Relaxed point defects in Si2Sr2CuLi3O8 (P2)

Each is one defect in a periodic cell, named by the atoms that it adds and removes. Nearby atoms may have rearranged, and its site needn't be the most stable one. Unless it was free, the lattice is the bulk crystal's, which may come from another functional.

One O vacancy (Cu4Li12O31Si8Sr8, charge +2), loosely relaxed in r2SCAN:
63
Lattice="-5.1959 -6.7019 5.1848 5.1959 -6.7019 -5.1848 5.2048 -6.7019 5.1937" pbc="T T T"
O 4.287 -7.716 -4.228
Li 5.184 -8.441 -2.589
Sr 2.637 -6.749 -2.597
O 1.668 -10.999 -1.652
O 6.874 -11.006 -1.595
O 3.544 -9.101 -1.645
O 1.732 -4.319 -1.589
O 4.261 -5.8 -0.925
Li 2.417 -11.948 -0.236
Li 2.624 -8.353 -0.055
Li 7.795 -11.723 0.019
Sr 5.203 -10.05 0.011
Si 5.218 -6.782 0.004
Si 0.023 -6.748 -0.022
Li 2.61 -5.065 -0.027
Sr 0.057 -3.367 0.006
Si 0.011 -0.043 0.013
O 4.263 -14.483 0.942
O 1.002 -12.469 0.941
O 0.99 -5.796 0.895
O 6.074 -12.456 0.97
O 4.244 -7.696 0.957
O 1.745 -9.174 1.579
O 6.82 -9.098 1.681
O 1.655 -2.4 1.654
Si 2.599 -16.743 2.607
Li 5.229 -15.142 2.592
Sr 2.573 -13.575 2.631
Cu 5.24 -12.057 2.643
Cu -0.04 -11.963 2.567
Si 7.8 -10.049 2.597
Li -0.117 -8.295 2.594
Li 5.261 -8.306 2.587
Sr 2.636 -6.602 2.579
Cu -0.009 -4.95 2.609
Si 2.41 -9.779 2.872
O -1.619 -9.091 3.5
O 3.556 -15.809 3.55
O 1.766 -11.015 3.603
O 3.615 -9.032 3.552
O 6.158 -14.395 4.214
O 4.256 -12.453 4.234
O 0.969 -7.66 4.227
O -4.205 -7.645 4.244
O 0.939 -14.48 4.261
O -1.054 -5.801 4.346
O 4.22 -5.781 4.323
Li -2.58 -8.411 5.15
Sr 5.176 -16.784 5.172
Li 2.601 -15.154 5.217
Li 2.649 -11.768 5.232
Sr -0.042 -10.108 5.229
Si -0.04 -6.775 5.204
Li 2.625 -8.311 5.293
O 4.263 -14.388 6.103
O 1.015 -12.512 6.067
O 3.485 -17.701 6.77
O -1.712 -11.034 6.816
O 3.533 -11.012 6.806
O 1.68 -9.087 6.806
Sr 2.607 -13.439 7.725
Cu 0.014 -11.71 7.771
Si 2.611 -10.035 7.767

One Sr vacancy (Cu4Li12O32Si8Sr7, charge -2), loosely relaxed in r2SCAN:
63
Lattice="-5.1959 -6.7019 5.1848 5.1959 -6.7019 -5.1848 5.2048 -6.7019 5.1937" pbc="T T T"
O 4.281 -7.803 -4.206
Li 5.179 -8.47 -2.601
Sr 2.679 -6.69 -2.58
O 3.512 -9.147 -1.634
O 6.954 -10.944 -1.531
O 1.732 -4.261 -1.542
O 0.991 -7.547 -0.958
O 4.118 -5.831 -0.768
Li 2.367 -8.562 -0.059
Li 2.375 -11.599 0.02
Li 8.031 -11.596 -0.025
Sr 5.2 -10.072 -0.002
Si 5.2 -6.787 0
Li 2.594 -5.039 0.048
O 4.211 -14.407 0.902
O 1.052 -12.671 0.869
O 6.149 -12.483 0.935
O 0.957 -5.704 0.936
O 4.364 -7.75 1.038
O 3.449 -10.943 1.53
O 6.89 -9.147 1.634
O 1.64 -2.449 1.617
O 1.68 -8.963 1.69
Cu 0.113 -11.363 2.271
Li -0.058 -8.509 2.363
Si 2.611 -16.696 2.631
Sr 2.573 -13.45 2.606
Cu 5.203 -11.961 2.573
Si -2.57 -10.048 2.619
Si 2.593 -9.994 2.55
Li 5.221 -8.473 2.6
Sr 2.631 -6.748 2.573
Cu 0.001 -5.26 2.612
Li 5.261 -15.214 2.82
O 6.892 -17.765 3.507
O 3.523 -15.663 3.491
O 1.657 -10.997 3.481
O -1.623 -9.055 3.514
O 3.563 -9.151 3.567
O 0.843 -14.454 4.15
O -0.945 -5.78 4.248
O 4.246 -12.407 4.251
O 0.994 -7.705 4.28
O 4.157 -5.968 4.317
Li 2.611 -11.739 5.136
Li 2.832 -15.261 5.238
Si 5.206 -13.391 5.189
Sr 0.003 -10.112 5.184
Sr 5.208 -10.096 5.188
Li -2.604 -8.386 5.164
Li 2.614 -8.387 5.205
Si 5.208 -6.855 5.188
Si 0.004 -6.769 5.183
O 1.089 -12.532 5.949
O 4.212 -14.248 6.141
O 3.474 -10.96 6.726
O 3.516 -17.765 6.869
O -1.647 -10.998 6.888
O 1.634 -9.056 6.851
Sr 2.522 -13.391 7.768
Si 2.579 -10.046 7.75
Cu -0.103 -11.363 8.093
O 0.925 -14.507 9.389

One Si vacancy (Cu4Li12O32Si7Sr8, charge -4), loosely relaxed in r2SCAN:
63
Lattice="-5.1959 -6.7019 5.1848 5.1959 -6.7019 -5.1848 5.2048 -6.7019 5.1937" pbc="T T T"
O 6.782 -8.868 -3.421
Si 7.725 -9.96 -2.644
Li 5.088 -8.262 -2.621
Si 2.589 -10.06 -2.547
O 6.756 -10.949 -1.731
O 1.811 -11.108 -1.559
O 1.685 -4.285 -1.619
O 3.483 -9.117 -1.539
O 4.238 -5.802 -0.934
Li 7.831 -11.803 -0.061
Li 2.473 -5.023 -0.056
Sr 0.003 -10.393 -0.002
Sr 5.2 -10.091 0.001
Li 2.524 -8.433 0.021
Si 5.199 -6.774 0.002
Li 2.569 -11.801 0.065
O 6.209 -12.522 0.842
O 4.223 -7.712 0.898
O 1.035 -5.931 0.855
O 4.298 -14.445 0.98
O -0.907 -7.8 0.979
O 9.083 -14.68 1.173
O 1.19 -12.098 1.224
O 6.918 -9.118 1.545
O 8.59 -11.109 1.562
O 3.645 -10.949 1.735
O 1.675 -9.13 1.657
Cu -0.001 -4.743 2.42
Sr 7.714 -13.467 2.541
Li 0.064 -8.506 2.536
Sr 2.592 -13.385 2.574
Cu -0.061 -12.138 2.552
Si 2.674 -9.961 2.648
Li 5.312 -8.262 2.627
Sr -2.509 -6.764 2.649
Sr 2.611 -6.684 2.613
Li 5.14 -15.21 2.654
Cu 5.205 -11.447 2.77
O -1.48 -9.245 3.427
O 3.618 -8.869 3.426
O 3.529 -15.833 3.533
O 1.945 -10.791 3.841
O -3.878 -7.98 4.016
O 4.014 -5.394 3.964
O 6.11 -14.502 4.21
O 0.906 -7.742 4.21
O 0.981 -14.413 4.291
O 4.17 -12.634 4.334
O -1.006 -5.819 4.349
Li 2.679 -15.135 5.168
Si 5.205 -13.562 5.192
Li 2.732 -11.725 5.245
Sr 0.004 -10.142 5.187
Sr 5.201 -9.532 5.194
Li -2.549 -8.433 5.207
Li 2.557 -8.434 5.167
Si 0.003 -6.783 5.187
O 0.967 -12.505 6.121
O -1.937 -10.79 6.532
O 3.518 -10.989 6.809
O 1.488 -9.245 6.947
Si 2.617 -16.764 7.735
Cu 0.07 -12.137 7.82

One interstitial O atom (Cu4Li12O33Si8Sr8, charge -2), loosely relaxed in r2SCAN:
65
Lattice="-5.1959 -6.7019 5.1848 5.1959 -6.7019 -5.1848 5.2048 -6.7019 5.1937" pbc="T T T"
O 4.297 -7.748 -4.227
Li 5.254 -8.448 -2.597
Sr 2.675 -6.802 -2.511
O 1.71 -11.067 -1.69
O 3.601 -9.133 -1.698
O 6.948 -10.984 -1.551
O 1.745 -4.299 -1.577
O 0.934 -7.715 -0.909
O 4.246 -5.754 -0.926
Li 7.937 -11.728 0.03
Sr 5.145 -10.189 0.017
Si 0.041 -0.101 0.001
Li 2.767 -11.853 0.057
Sr 0.192 -10.036 0.092
Li 2.694 -8.502 0.102
Li 2.632 -5.061 0.058
Si 5.179 -13.463 0.174
O 6.701 -12.91 0.703
O 1.083 -12.615 0.899
O 2.88 -10.243 0.922
O 0.982 -5.774 0.896
O 4.262 -7.589 0.972
O 4.408 -12.273 1.279
O -1.627 -10.956 1.625
O 6.826 -9.134 1.627
O 1.648 -2.455 1.649
O 1.346 -8.692 1.906
Si 2.437 -9.794 2.419
Cu 0.057 -11.713 2.546
Li 5.166 -8.386 2.533
Cu -0.021 -5.312 2.53
Si 2.625 -16.748 2.62
Li 5.212 -15.174 2.59
Sr 2.73 -13.469 2.579
Cu 5.488 -11.698 2.642
Li -0.177 -8.161 2.752
Sr 2.529 -6.682 2.765
O 1.777 -10.991 3.353
O 3.59 -9.096 3.352
O -1.715 -9.057 3.54
O 3.585 -15.807 3.562
O -0.906 -5.95 4.105
O 0.924 -14.43 4.212
O 4.196 -12.489 4.346
O 0.809 -7.854 4.307
O 4.292 -5.795 4.33
Li 2.614 -11.713 5.09
Sr 0.053 -10.041 5.105
Sr 5.124 -10.046 5.143
Li 2.592 -15.149 5.168
Si 5.174 -13.464 5.219
Si 0.029 -13.432 5.156
Li -2.576 -8.447 5.193
Li 2.365 -8.028 5.395
O 1.064 -12.468 5.981
O 4.181 -14.401 6.123
O -0.934 -7.968 6.135
O 3.486 -10.985 6.714
O -1.666 -11.03 6.827
O 1.651 -9.078 6.889
Sr 2.525 -13.416 7.75
Si 2.628 -10.057 7.749
Si 2.618 -16.725 7.772
Cu 0.005 -11.53 7.775
O 0.932 -14.468 9.387

One interstitial Sr atom (Cu4Li12O32Si8Sr9, charge +2), loosely relaxed in r2SCAN:
65
Lattice="-5.1959 -6.7019 5.1848 5.1959 -6.7019 -5.1848 5.2048 -6.7019 5.1937" pbc="T T T"
Li 5.2 -8.397 -2.604
O 1.778 -11.092 -1.669
O 3.545 -9.074 -1.673
O 6.825 -10.966 -1.601
O 4.266 -5.816 -0.958
Li 2.639 -8.36 -0.096
Li 2.633 -11.824 -0.01
Li 7.773 -11.733 -0.002
Si -0.008 -6.809 0.009
Si 5.241 -6.784 -0.026
Li 2.57 -5.122 -0.016
Sr 5.14 -10.06 0.063
O 6.245 -12.582 0.805
O 4.319 -14.482 0.939
O 9.402 -14.449 0.897
O 0.94 -12.518 0.932
O 4.284 -7.697 0.92
O 1.005 -5.939 0.973
O -0.922 -7.702 1.075
O 1.985 -9.329 1.353
O 1.657 -2.377 1.649
O 3.595 -11.293 1.653
O 6.742 -9.134 1.744
Sr 7.75 -13.518 2.55
Si 2.784 -10.164 2.52
Li 5.207 -15.07 2.585
Sr 2.659 -13.518 2.62
Cu 0.006 -12.208 2.58
Cu 5.204 -11.758 2.581
Si 7.625 -10.166 2.649
Sr -0.001 -9.323 2.579
Li 5.203 -8.369 2.58
Sr 2.742 -6.766 2.566
Li 0.004 -6.619 2.588
Cu 0.012 -4.413 2.571
Si -2.57 -3.346 2.571
Si 2.582 -3.349 2.587
O 3.664 -9.13 3.426
O 3.577 -15.844 3.518
O 6.813 -11.297 3.515
O 1.732 -10.881 3.572
O -1.978 -9.331 3.809
O 0.921 -7.7 4.081
O 6.088 -14.479 4.234
O -1.002 -5.937 4.196
O 1.007 -14.454 4.27
O 4.235 -5.768 4.274
O 4.164 -12.578 4.363
Sr 5.263 -16.9 4.935
Sr 5.266 -10.055 5.096
Li 2.602 -8.501 5.133
Li 2.608 -15.203 5.226
Li 2.634 -11.734 5.174
Si 0.012 -6.811 5.154
Si 5.169 -6.781 5.193
Li -2.631 -8.361 5.259
Sr -0.05 -10.199 5.419
O 0.982 -12.474 6.077
O 3.479 -17.585 6.78
O -1.767 -11.094 6.826
O 3.59 -10.963 6.769
O 1.64 -9.141 6.832
Sr 2.471 -13.468 7.791
Cu 0.012 -11.963 7.768
O 0.928 -14.399 9.433

One interstitial Si atom (Cu4Li12O32Si9Sr8, charge +4), loosely relaxed in r2SCAN:
65
Lattice="-5.1959 -6.7019 5.1848 5.1959 -6.7019 -5.1848 5.2048 -6.7019 5.1937" pbc="T T T"
Si 5.175 -6.762 -5.12
O 4.288 -7.78 -4.214
Li 5.177 -8.436 -2.626
Sr 2.595 -6.812 -2.577
O 7.019 -11.135 -1.726
O 3.547 -9.135 -1.648
O 1.782 -4.485 -1.489
O 4.307 -5.957 -0.864
Sr 5.321 -10.311 -0.398
Li 2.493 -11.844 -0.17
Li 2.457 -8.589 -0.103
Li 7.801 -11.846 -0.03
Li 2.654 -5.158 0.025
Sr 0.059 -3.464 0.056
O 4.196 -14.488 0.871
O 6.115 -12.546 0.909
O 0.955 -5.858 0.88
O 0.924 -12.438 0.997
O 4.403 -7.726 1.21
O 8.408 -10.854 1.433
O 3.799 -10.346 1.563
O 1.639 -2.452 1.632
O 1.54 -9.075 1.699
O 6.291 -9.315 2.008
Si 4.723 -9.044 2.138
Li -0.101 -8.394 2.526
Cu -0.062 -5.288 2.485
Li 5.225 -15.132 2.559
Sr 2.613 -13.592 2.585
Cu 5.252 -12.165 2.596
Si 2.496 -9.962 2.608
Sr -2.476 -6.76 2.562
Sr 2.452 -6.64 2.626
Cu -0.003 -12.158 2.667
Si 7.677 -10.156 2.679
O -1.778 -9.076 3.423
O 3.681 -8.947 3.428
O 6.855 -17.71 3.524
O 3.572 -15.816 3.471
O 1.894 -11.035 3.591
O 6.15 -14.5 4.234
O 4.265 -12.532 4.201
O 0.945 -7.758 4.221
O -4.219 -7.554 4.21
O 0.991 -14.622 4.347
O 4.192 -5.874 4.299
O -0.968 -5.814 4.251
Li 2.726 -15.16 5.048
Sr -0.002 -10.034 5.027
Si 5.204 -13.531 5.139
Li -2.632 -8.427 5.135
Sr 5.098 -16.821 5.234
Si 0.156 -13.544 5.211
Li 2.666 -11.811 5.213
Si -0.027 -6.833 5.168
Li 2.602 -8.336 5.284
O 4.199 -14.447 6.06
O 1.077 -12.622 6.154
O -1.598 -11.014 6.713
O 3.522 -11.022 6.782
O 1.665 -9.098 6.795
Cu 0.049 -11.081 7.678
Si -2.545 -10.078 7.706
Si 2.615 -10.045 7.737
Li 0.09 -13.254 8.017

One interstitial Si atom (Cu4Li12O32Si9Sr8, charge +3, atomic moments summing to 0.6 μB), loosely relaxed in r2SCAN:
65
Lattice="-5.1959 -6.7019 5.1848 5.1959 -6.7019 -5.1848 5.2048 -6.7019 5.1937" pbc="T T T"
Si 5.189 -6.753 -5.122
O 4.288 -7.765 -4.223
Li 5.168 -8.394 -2.614
O 6.971 -11.133 -1.718
O 3.51 -9.117 -1.669
O 1.803 -4.436 -1.506
O 4.223 -6.055 -0.776
Sr 5.244 -10.27 -0.372
Li 2.449 -11.889 -0.182
Li 2.437 -8.551 -0.121
Li 7.8 -11.836 -0.007
Li 2.639 -5.155 0.021
Sr 0.044 -3.436 0.04
Si 5.328 -6.898 0.084
O 4.2 -14.462 0.902
O 6.119 -12.521 0.903
O 0.952 -5.885 0.866
O 0.943 -12.457 0.992
O 4.543 -7.822 1.343
O 1.554 -9.08 1.611
O 1.633 -2.434 1.636
O 3.854 -10.385 1.65
O 6.565 -9.348 1.704
Si 4.937 -9.166 2.374
Li 5.192 -15.14 2.547
Li -0.066 -8.393 2.503
Sr -2.459 -6.762 2.534
Cu -0.032 -5.225 2.49
Sr 2.596 -13.554 2.615
Sr 7.771 -13.504 2.599
Cu 5.261 -11.957 2.625
Si 7.763 -10.17 2.632
Si 2.506 -9.928 2.584
Sr 2.482 -6.667 2.601
Cu -0.072 -12.062 2.7
O -1.715 -9.08 3.404
O 6.839 -17.709 3.507
O 3.534 -15.829 3.509
O 1.81 -11.034 3.507
O 3.487 -8.895 3.479
O 6.111 -14.493 4.188
O 4.233 -12.517 4.22
O 0.904 -7.72 4.199
O -4.184 -7.541 4.211
O 0.959 -14.609 4.315
O 4.208 -5.871 4.282
O -1.009 -5.799 4.27
Sr 0.001 -10.032 5.029
Li 2.624 -15.208 5.127
Si 5.179 -13.533 5.121
Li -2.622 -8.425 5.139
Sr 5.115 -16.826 5.213
Li 2.638 -11.776 5.174
Li 2.611 -8.333 5.219
Si -0.042 -6.8 5.176
O 4.195 -14.471 6.044
O 1.077 -12.611 6.132
O -1.626 -11.001 6.726
O 3.43 -17.753 6.758
O 3.515 -11.03 6.783
O 1.657 -9.107 6.758
Cu 0.027 -11.133 7.667
Si -2.575 -10.072 7.724
Si 2.596 -10.044 7.719
Li 0.079 -13.335 7.999

O in place of one Li atom (Cu4Li11O33Si8Sr8, charge -1), loosely relaxed in r2SCAN:
64
Lattice="-5.1959 -6.7019 5.1848 5.1959 -6.7019 -5.1848 5.2048 -6.7019 5.1937" pbc="T T T"
Li 5.254 -8.363 -2.644
Sr 2.646 -6.733 -2.636
O 3.524 -9.086 -1.695
O 1.746 -4.296 -1.622
O 6.967 -10.924 -1.544
O 4.171 -5.833 -0.84
Sr 5.105 -10.15 -0.074
Li 7.829 -11.695 0.014
Sr 0.113 -10.108 -0.026
Li 2.627 -8.382 -0.029
Si 5.219 -6.799 -0.007
Li 2.604 -5.047 0.001
O 1.436 -12.321 0.315
O 4.288 -14.376 0.888
O 6.272 -12.538 0.866
O 4.288 -7.757 0.949
O 0.999 -5.792 0.879
O -0.917 -7.731 0.968
O 0.563 -12.916 1.459
O 1.717 -9.095 1.606
O 6.851 -9.093 1.627
O 1.672 -2.396 1.624
O 3.651 -10.985 1.767
Sr 2.714 -13.331 2.496
Cu 0.068 -5.299 2.516
Si 2.625 -16.694 2.611
Li 5.234 -15.052 2.592
Cu 5.313 -11.516 2.616
Si -2.581 -9.985 2.58
Si 2.643 -10.007 2.604
Li 5.214 -8.472 2.567
Li -0.002 -8.394 2.578
Sr 2.658 -6.738 2.609
Sr -2.653 -6.603 2.736
Cu -0.072 -11.513 2.78
O 6.791 -17.649 3.385
O 3.615 -15.725 3.485
O 1.688 -10.955 3.571
O -1.667 -9.036 3.552
O 3.539 -9.03 3.55
O 0.947 -14.411 4.179
O 6.171 -14.385 4.228
O 0.978 -7.772 4.203
O -0.805 -5.775 4.164
O 4.194 -12.527 4.319
O 4.201 -5.829 4.362
Li 2.578 -8.43 5.148
Si 0.079 -6.761 5.131
Li 2.602 -15.071 5.178
Si 5.196 -13.481 5.189
Li 2.591 -11.793 5.186
Sr 5.177 -10.093 5.195
Sr 0.003 -10.018 5.215
Li -2.616 -8.377 5.18
Si 5.147 -6.871 5.195
O 1.021 -12.55 6.064
O 4.157 -7.889 6.053
O 3.465 -10.954 6.718
O 3.565 -17.644 6.817
O -1.705 -11.008 6.806
O 1.638 -8.986 6.796
Cu -0.051 -11.555 7.733
Si 2.58 -9.985 7.694
O 0.889 -14.522 9.429

O in place of one Li atom (Cu4Li11O33Si8Sr8, charge -3), loosely relaxed in r2SCAN:
64
Lattice="-5.1959 -6.7019 5.1848 5.1959 -6.7019 -5.1848 5.2048 -6.7019 5.1937" pbc="T T T"
Li 5.255 -8.22 -2.677
Sr 2.865 -6.704 -2.743
O 3.562 -9.039 -1.738
O 1.742 -4.303 -1.642
O 7.032 -10.918 -1.503
O 1.01 -7.641 -1.002
O 4.175 -5.765 -0.764
Sr 5.138 -10.111 -0.101
Li 2.612 -8.348 -0.07
Li 7.911 -11.662 0.042
Sr 0.113 -10.144 -0.032
Si 5.2 -6.761 0.041
Li 2.581 -5.049 -0.008
O 1.733 -12.971 0.122
Si 0.138 -0.197 0.137
O 4.345 -14.338 0.921
O 6.351 -12.536 0.851
O -0.889 -7.75 0.927
O 4.241 -7.748 0.943
O 1.002 -5.805 0.871
O -1.629 -10.843 1.643
O 1.69 -9.114 1.556
O 6.813 -9.111 1.594
O 3.626 -10.991 1.714
O 1.659 -2.392 1.667
O 0.081 -13.119 1.835
Sr 2.506 -13.272 2.377
Li 5.166 -8.512 2.535
Cu 0.053 -5.359 2.476
Si 2.647 -16.677 2.626
Li 5.259 -14.956 2.581
Cu 5.298 -11.586 2.579
Si 2.622 -10.014 2.555
Li -0.046 -8.38 2.562
Cu 0.014 -11.386 2.701
Sr 2.716 -6.718 2.681
Sr -2.77 -6.519 2.988
O 6.783 -17.514 3.402
O 3.657 -15.717 3.481
O 3.498 -9.025 3.465
O 1.702 -10.926 3.596
O -1.718 -8.972 3.57
O 5.936 -8.022 4.125
O 0.977 -7.772 4.179
O -0.714 -5.728 4.172
O 0.975 -14.38 4.287
O 4.19 -12.538 4.29
O 4.357 -5.79 4.447
Li 2.576 -8.491 5.086
Si 0.125 -6.75 5.145
Li 2.619 -15.027 5.209
Si 5.206 -13.485 5.152
Li 2.585 -11.851 5.229
Sr 5.157 -10.089 5.152
Sr -0.055 -10.002 5.24
Li -2.744 -8.18 5.191
O 4.142 -8.035 5.881
O 0.971 -12.515 6.162
O 3.447 -10.971 6.736
O 1.646 -8.966 6.745
O -1.711 -10.991 6.811
Si 2.59 -9.933 7.667
Si 2.587 -16.638 7.79
Cu -0.07 -11.73 7.835

O in place of one Sr atom (Cu4Li12O33Si8Sr7, charge -2, atomic moments summing to 1.9 μB), loosely relaxed in r2SCAN:
64
Lattice="-5.1959 -6.7019 5.1848 5.1959 -6.7019 -5.1848 5.2048 -6.7019 5.1937" pbc="T T T"
O 4.223 -7.661 -4.208
Li 5.232 -8.463 -2.556
Si 2.607 -3.387 -2.601
O 6.871 -11.154 -1.609
O 1.66 -11.004 -1.629
O 3.534 -9.123 -1.634
O 2.069 -4.331 -1.389
O 4.476 -5.843 -1.071
O 6.078 -7.934 -0.849
Sr 0.188 -3.318 -0.164
Li 7.689 -11.874 -0.052
Si 0.075 -6.672 -0.053
Si 10.33 -13.391 0.024
Li 2.516 -11.752 0.029
Li 2.58 -8.454 -0.025
Si 5.252 -6.832 0
Sr 5.311 -10.087 0.108
Li 2.714 -5.212 0.066
O 0.828 -12.336 0.885
O 4.166 -7.609 0.937
O 1.061 -5.846 0.96
O 5.929 -12.521 1.062
Li 2.456 -14.424 1.164
O 8.389 -11.06 1.42
O 3.402 -10.789 1.488
O 1.592 -8.958 1.678
O 1.572 -2.6 1.714
O 6.601 -9.166 2.011
Cu 4.21 -12.448 2.356
Li 0.063 -8.201 2.498
Li 5.165 -15.16 2.564
Sr 7.808 -13.321 2.587
Si 2.593 -9.884 2.586
Li 5.141 -8.24 2.646
Sr 2.609 -6.715 2.608
Cu -0.05 -4.974 2.581
Si 2.602 -3.486 2.595
O 2.627 -13.321 2.693
Cu 1.003 -12.445 2.845
O -1.394 -9.122 3.136
O 3.649 -16.029 3.481
O 3.602 -8.963 3.491
O 1.772 -10.76 3.695
Li 2.769 -14.498 4.194
O 6.18 -14.347 4.181
O 1.021 -7.609 4.246
O 4.472 -12.24 4.283
O -4.27 -7.599 4.297
O -1.054 -5.868 4.291
O 4.152 -5.785 4.259
Li 2.709 -11.756 5.116
Sr -0.152 -10.062 5.056
Li 2.609 -8.485 5.2
Si -0.049 -6.813 5.183
Sr 5.045 -16.76 5.347
O 4.213 -14.285 5.964
O 1.059 -12.58 6.073
O -0.888 -7.89 6.053
O -1.676 -11.161 6.794
O 3.544 -10.992 6.793
O 1.649 -9.13 6.805
Sr 2.608 -13.588 7.774
Cu 0.059 -11.669 7.759
Si 2.602 -10.046 7.772

O in place of one Sr atom (Cu4Li12O33Si8Sr7, charge -4), loosely relaxed in r2SCAN:
64
Lattice="-5.1959 -6.7019 5.1848 5.1959 -6.7019 -5.1848 5.2048 -6.7019 5.1937" pbc="T T T"
O 4.263 -7.937 -4.164
Li 5.099 -8.689 -2.663
Si 2.587 -3.415 -2.523
Sr 2.834 -6.727 -2.446
O 3.347 -9.273 -1.596
O 6.946 -10.86 -1.468
O 1.754 -4.328 -1.458
O 5.664 -7.711 -1.231
O 4.037 -5.726 -0.549
Li 1.892 -11.412 -0.055
Li 1.655 -8.922 -0.135
O 0.371 -10.214 -0.034
Sr 5.134 -10.001 0.01
Si 5.215 -6.72 -0.022
Sr 0.056 -3.382 -0.042
Si -0.044 -0.256 0.043
Li 7.861 -11.707 0.062
Li 2.567 -4.906 0.155
O 4.221 -14.4 0.929
O 1.047 -12.838 0.897
O 6.165 -12.527 0.935
O 0.982 -5.636 0.923
O -0.86 -7.519 0.971
O 4.633 -7.594 1.215
O 3.375 -10.877 1.472
O 1.65 -2.484 1.601
O 8.608 -11.148 1.716
O 6.777 -9.253 1.748
O 1.835 -8.691 1.738
Cu 0.225 -10.998 1.806
Si 2.592 -9.893 2.511
Li 0.072 -8.372 2.517
Sr 2.752 -6.623 2.52
Cu 5.228 -12.024 2.551
Cu -0.035 -5.296 2.579
Si 2.622 -16.619 2.703
Li 5.196 -15.113 2.687
Li 5.219 -8.539 2.668
Sr 2.419 -13.355 2.761
O 1.56 -10.841 3.382
Cu 4.938 -17.753 3.507
O 3.437 -15.467 3.5
O -1.636 -9.094 3.509
O 3.605 -9.203 3.6
O 6.143 -14.132 4.128
O 4.253 -12.323 4.247
O 6.081 -7.85 4.206
O -0.902 -5.861 4.181
O 0.998 -7.754 4.289
O 4.025 -6.108 4.46
Li 2.699 -11.526 5.045
Li 4.084 -15.892 5.247
Si 5.226 -13.306 5.169
Sr -0.024 -10.15 5.18
Li 2.615 -8.397 5.2
Li -2.627 -8.254 5.22
Si 0.011 -6.795 5.173
O 1.296 -12.531 5.615
O 3.592 -10.887 6.636
O 1.581 -9.172 6.821
O -1.56 -10.914 7.045
Sr 2.439 -13.553 7.577
Si 2.552 -10.178 7.685
O 1.778 -11.402 8.395

O in place of one Sr atom (Cu4Li12O33Si8Sr7, charge -3, atomic moments summing to 0.9 μB), loosely relaxed in r2SCAN:
64
Lattice="-5.1959 -6.7019 5.1848 5.1959 -6.7019 -5.1848 5.2048 -6.7019 5.1937" pbc="T T T"
O 4.243 -7.896 -4.179
Li 5.094 -8.649 -2.666
Sr 2.771 -6.706 -2.475
Si 2.583 -3.382 -2.521
O 3.328 -9.252 -1.595
O 6.95 -10.914 -1.496
O 1.768 -4.334 -1.477
O 5.717 -7.74 -1.207
O 4.067 -5.726 -0.647
Li 1.724 -8.931 -0.142
Sr 0.061 -3.377 -0.052
Li 2.085 -11.487 -0.036
O 0.436 -10.299 0.002
Sr 5.154 -9.973 0.001
Si 5.206 -6.721 -0.039
Si 0.015 -6.615 -0.016
Li 7.808 -11.717 0.071
Li 2.578 -4.972 0.124
Si -0.033 -0.226 0.052
O 1.071 -12.842 0.934
O 6.143 -12.486 0.934
O 0.974 -5.648 0.933
O 4.214 -14.377 0.954
O -0.877 -7.536 0.97
O 4.577 -7.582 1.188
O 3.395 -10.85 1.475
O 1.674 -2.489 1.609
Cu 0.203 -11.054 1.794
O 6.754 -9.224 1.77
O 1.762 -8.738 1.755
Cu 5.17 -11.98 2.542
Si 2.589 -9.896 2.524
Li 5.199 -15.042 2.619
Li 0.045 -8.32 2.558
Sr 2.717 -6.666 2.552
Cu -0.051 -5.29 2.595
Si 2.631 -16.69 2.668
Li 5.194 -8.508 2.657
Sr 2.456 -13.449 2.795
O 1.56 -10.877 3.362
O 3.547 -15.634 3.497
O -1.638 -9.075 3.523
Cu 5.027 -17.772 3.58
O 3.579 -9.171 3.608
O 6.131 -14.159 4.143
O 6.072 -7.82 4.204
O -0.962 -5.834 4.205
O 4.247 -12.332 4.255
O 0.976 -7.708 4.293
O 4.078 -6.008 4.457
Li 2.689 -11.547 5.049
Sr -0.031 -10.164 5.166
Li 2.586 -8.402 5.209
Li -2.617 -8.247 5.207
Si -0.017 -6.762 5.183
Li 4.123 -15.911 5.287
O 1.271 -12.524 5.637
O 3.573 -10.871 6.64
O 1.562 -9.138 6.806
O 3.434 -17.772 6.863
O -1.548 -10.997 7.032
Sr 2.431 -13.538 7.572
Si 2.541 -10.132 7.667
O 1.712 -11.345 8.368

O in place of one Cu atom (Cu3Li12O33Si8Sr8, charge -1), loosely relaxed in r2SCAN:
64
Lattice="-5.1959 -6.7019 5.1848 5.1959 -6.7019 -5.1848 5.2048 -6.7019 5.1937" pbc="T T T"
Si 2.607 -9.992 -2.6
Li 5.148 -8.2 -2.566
O 6.897 -11.028 -1.664
O 3.568 -9.047 -1.659
O 1.715 -10.96 -1.621
O 1.73 -4.308 -1.626
O 0.971 -7.731 -0.952
O 4.27 -5.911 -0.819
Li 7.778 -11.759 -0.084
Li 2.626 -11.733 -0.023
Sr 5.232 -10.107 0.019
Li 2.589 -8.413 -0.02
Li 2.533 -5.023 -0.012
Sr 0.032 -10.198 0.106
Si 5.301 -6.879 0.119
O 1.065 -12.519 0.725
O 9.447 -14.43 0.865
O 6.148 -12.5 0.89
O 0.997 -5.808 0.872
O 4.216 -14.41 0.959
O -0.927 -7.711 0.956
O 4.238 -7.72 1.002
O 3.495 -10.953 1.605
O 1.631 -9.089 1.709
O 6.75 -8.977 1.747
O 1.632 -2.336 1.688
Sr 7.839 -13.362 2.516
Si 7.752 -10.001 2.544
Si 2.608 -16.72 2.571
Li 5.169 -15.098 2.612
Sr 2.361 -13.266 2.647
Cu 5.163 -11.882 2.593
Si 2.647 -9.988 2.641
Li -0.004 -8.396 2.582
Li 5.187 -8.356 2.632
Sr -2.58 -6.736 2.627
Sr 2.565 -6.723 2.588
Cu -0.004 -4.956 2.57
O -0.285 -12.689 2.978
O -1.621 -9.12 3.476
O 3.612 -8.98 3.499
O 3.598 -15.87 3.553
O 1.897 -10.906 3.747
O 0.922 -7.713 4.24
O 4.228 -5.827 4.221
O 4.226 -12.537 4.273
O -0.993 -5.802 4.277
O 1.032 -14.543 4.399
Sr 0.023 -10.12 5.087
Si 5.23 -6.785 5.133
Li 2.693 -15.229 5.23
Si 5.221 -13.491 5.175
Li 2.678 -11.743 5.243
Sr 5.211 -10.041 5.169
Li -2.595 -8.383 5.23
Li 2.603 -8.426 5.158
Si -0.034 -6.777 5.192
O 1.025 -12.519 6.134
O 3.277 -17.557 6.559
O -1.72 -10.966 6.712
O 3.532 -10.967 6.805
O 1.656 -9.082 6.81
Cu 0.003 -11.787 7.78
O 0.964 -14.48 9.401
